Relaxed structures from a DFT study of these cases:
- Si in place of one Pd atom in the top plane of the Pd(111) surface
- Si in place of one Pd atom 2.3 Å below the Pd(111) surface
- Si in place of one Pd atom 4.5 Å below the Pd(111) surface

They can include metastable forms, forms that only their symmetry keeps from distorting, and reference structures, such as a clean host or a free molecule. Many lattices were held, and may come from another functional. Learned potentials proposed many of the starting structures, and made any amorphous part.

A slab (53 Pd and 1 Si atoms), relaxed in rev-vdW-DF2 with the first 18 atoms held:
54
Lattice="8.2915 0 0 -4.1457 7.1806 0 0 0 24.8" pbc="T T F"
Pd 0 1.596 5.5
Pd 2.764 1.596 5.5
Pd 5.528 1.596 5.5
Pd -1.382 3.989 5.5
Pd 1.382 3.989 5.5
Pd 4.146 3.989 5.5
Pd -2.764 6.383 5.5
Pd 0 6.383 5.5
Pd 2.764 6.383 5.5
Pd 1.382 0.798 7.757
Pd 4.146 0.798 7.757
Pd 6.91 0.798 7.757
Pd 0 3.191 7.757
Pd 2.764 3.191 7.757
Pd 5.528 3.191 7.757
Pd -1.382 5.585 7.757
Pd 1.382 5.585 7.757
Pd 4.146 5.585 7.757
Pd 0.001 0.001 10.007
Pd 2.765 0.001 10.004
Pd 5.529 0.001 10.005
Pd -1.381 2.394 10.005
Pd 1.383 2.394 10.004
Pd 4.147 2.394 10.006
Pd -2.763 4.788 10.003
Pd 0.001 4.788 9.986
Pd 2.765 4.788 10.004
Pd 1.379 3.994 12.25
Pd 0.004 1.601 12.259
Pd 2.768 1.596 12.259
Pd 5.531 1.598 12.262
Pd -1.375 3.993 12.251
Pd 4.15 3.991 12.258
Pd -2.757 6.383 12.257
Pd 0.004 6.38 12.252
Pd 2.764 6.382 12.259
Pd 1.386 0.792 14.504
Pd 4.156 0.804 14.526
Pd 6.925 0.795 14.506
Pd 0.007 3.188 14.526
Pd 2.772 3.19 14.511
Pd 5.53 3.193 14.524
Pd -1.371 5.586 14.521
Pd 1.394 5.585 14.525
Pd 4.156 5.594 14.503
Si 4.139 2.405 16.424
Pd -4.129 7.178 16.747
Pd 2.812 0.049 16.785
Pd 5.518 0.046 16.785
Pd 1.465 2.383 16.784
Pd 6.853 2.387 16.784
Pd 2.828 4.72 16.783
Pd 5.522 4.743 16.784
Pd 0.022 4.78 16.772

A slab (53 Pd and 1 Si atoms), relaxed in rev-vdW-DF2 with the first 18 atoms held:
54
Lattice="8.2915 0 0 -4.1457 7.1806 0 0 0 24.8" pbc="T T F"
Pd 0 1.596 5.5
Pd 2.764 1.596 5.5
Pd 5.528 1.596 5.5
Pd -1.382 3.989 5.5
Pd 1.382 3.989 5.5
Pd 4.146 3.989 5.5
Pd -2.764 6.383 5.5
Pd 0 6.383 5.5
Pd 2.764 6.383 5.5
Pd 1.382 0.798 7.757
Pd 4.146 0.798 7.757
Pd 6.91 0.798 7.757
Pd 0 3.191 7.757
Pd 2.764 3.191 7.757
Pd 5.528 3.191 7.757
Pd -1.382 5.585 7.757
Pd 1.382 5.585 7.757
Pd 4.146 5.585 7.757
Pd 0.001 0.006 9.992
Pd 2.768 0.005 10.011
Pd 5.524 0.004 10.01
Pd 1.385 2.394 10.009
Pd 4.146 2.391 10.01
Pd 6.907 2.394 10.009
Pd -2.761 4.788 9.992
Pd 0 4.792 10.008
Pd 2.761 4.788 9.991
Pd 4.145 4 12.23
Pd -2.767 6.386 12.233
Pd 2.768 6.385 12.23
Pd 0.001 1.6 12.257
Pd 2.793 1.585 12.293
Pd 5.5 1.584 12.29
Pd -1.383 3.995 12.256
Pd 1.38 3.994 12.253
Pd 0 6.42 12.292
Pd 1.426 0.803 14.487
Pd 6.865 0.802 14.48
Pd -0.005 3.195 14.502
Pd 2.778 3.165 14.478
Pd 5.502 3.159 14.48
Pd -1.362 5.627 14.487
Pd 1.36 5.621 14.48
Pd 4.144 5.591 14.459
Si 4.13 0.784 14.619
Pd 2.775 0.012 16.711
Pd 5.48 0.017 16.688
Pd 8.277 0.001 16.71
Pd 4.13 2.353 16.685
Pd 2.753 4.787 16.71
Pd 5.515 4.784 16.71
Pd 1.364 2.397 16.762
Pd 6.902 2.397 16.76
Pd -0.012 4.78 16.763

A slab (53 Pd and 1 Si atoms), relaxed in rev-vdW-DF2 with the first 18 atoms held:
54
Lattice="8.2915 0 0 -4.1457 7.1806 0 0 0 24.8" pbc="T T F"
Pd 0 1.596 5.5
Pd 2.764 1.596 5.5
Pd 5.528 1.596 5.5
Pd -1.382 3.989 5.5
Pd 1.382 3.989 5.5
Pd 4.146 3.989 5.5
Pd -2.764 6.383 5.5
Pd 0 6.383 5.5
Pd 2.764 6.383 5.5
Pd 1.382 0.798 7.757
Pd 4.146 0.798 7.757
Pd 6.91 0.798 7.757
Pd 0 3.191 7.757
Pd 2.764 3.191 7.757
Pd 5.528 3.191 7.757
Pd -1.382 5.585 7.757
Pd 1.382 5.585 7.757
Pd 4.146 5.585 7.757
Pd 1.381 2.393 10.004
Pd 4.144 2.395 9.985
Pd 6.907 2.393 10.004
Pd -0.001 4.817 10.037
Pd 2.765 4.783 9.985
Pd 5.523 4.784 9.984
Pd -1.356 7.164 10.036
Pd 1.356 7.164 10.031
Pd 4.145 7.178 10.003
Pd -0.004 1.592 12.246
Pd 2.776 1.56 12.235
Pd 5.507 1.557 12.233
Pd -1.366 4.014 12.233
Pd 1.358 4.016 12.235
Pd 4.143 3.985 12.221
Pd -2.73 6.381 12.233
Pd 2.724 6.381 12.233
Si -0.006 6.378 12.271
Pd 4.144 0.77 14.424
Pd -1.357 5.597 14.418
Pd 1.358 5.598 14.423
Pd 1.373 0.8 14.489
Pd 6.915 0.8 14.489
Pd -0.001 3.181 14.489
Pd 2.761 3.189 14.461
Pd 5.528 3.189 14.459
Pd 4.145 5.585 14.459
Pd 1.387 2.397 16.744
Pd 4.147 2.395 16.715
Pd 6.906 2.397 16.744
Pd -2.762 4.788 16.713
Pd 0.001 4.794 16.711
Pd 2.766 4.788 16.715
Pd -1.375 7.178 16.712
Pd 1.378 7.179 16.713
Pd 4.147 7.176 16.744
